Trigonal GeBiSe3 from first principles

GeBiSe3 was derived from SiBiSe3 (R-3; itself a constructed crystal) by replacing Si by Ge.

How was it computed?
We optimised the atoms and lattice with plane-wave HSE06+D3 in VASP, keeping the symmetry. We then ran G0W0@HSE06 (VASP) on the result. For comparison we relaxed it with r2SCAN+D3(BJ) (VASP).

Computing times, on virtual CPUs of a shared Intel Xeon server
Method | k-points | One run
HSE06+D3 (VASP) | 3×3×3 | 9.4 min on 16 CPUs
r2SCAN+D3(BJ) (VASP) | 4×4×4 | 5.7 min on 2 CPUs
B1WC (VASP) | 3×3×3 | 2.6 min on 16 CPUs
G0W0@HSE06 (VASP) | 2×2×2 | 18 min on 16 CPUs
evGW@r2SCAN (VASP) | 2×2×2 | 13 min on 16 CPUs
One run is the wall time to compute the 10-atom cell from scratch, at fixed geometry with those k-points, plus any analysis of its bands, orbitals and charges, which differs between methods. Semilocal runs correct the energies, forces and stresses of HSE06+D3 (VASP) for a coarse k-mesh, and a single run's time leaves them out.

The G0W0@HSE06 gap is rough, as its basis and k-mesh aren't fully converged. Spin-orbit coupling is left out of the properties listed below, though the crystal holds Bi. HSE06+D3 (VASP): In tests on layered crystals, this functional mostly had a layer's own lattice within 1%, but put the layers 2 to 3% too far apart.

Where are the atoms?
Trigonal, R-3 (No. 148, hexagonal axes), with a = 6.864 Å, c = 20.936 Å
Ge 6c (0, 0, 0.4431)
Se 18f (0.0033, 0.3370, 0.2562)
Bi 6c (0, 0, 0.1668)

What does the calculation predict?
Property | HSE06+D3 | G0W0@HSE06 | r2SCAN+D3(BJ)
Band gap (eV) | 1.06 | 1.31 | 0.63
Formation energy (eV/atom) | n/a | n/a | −0.381
Volume per atom (Å³) | 28.48 | n/a | 27.77
Harmonic-mean electron mass (m_e) | n/a | n/a | 0.145

In HSE06+D3 the gap is direct. In Quantum ESPRESSO, rev-vdW-DF2 gives a band gap of 0.27 eV (while in VASP it gives 0.14 eV). evGW@r2SCAN tends to overestimate gaps. The self-consistent evGW@r2SCAN in the program VASP gives a band gap of 1.31 eV. LDA in the program GPAW disagrees on the band gap, giving 0.00 eV. Rev-vdW-DF2 in the program VASP disagrees on the band gap, giving 0.14 eV.

What is known of its stability?
At 0 K, the machine-learned potential PET-OMAD-S+D3(BJ) finds no imaginary vibration in a supercell of 80 atoms.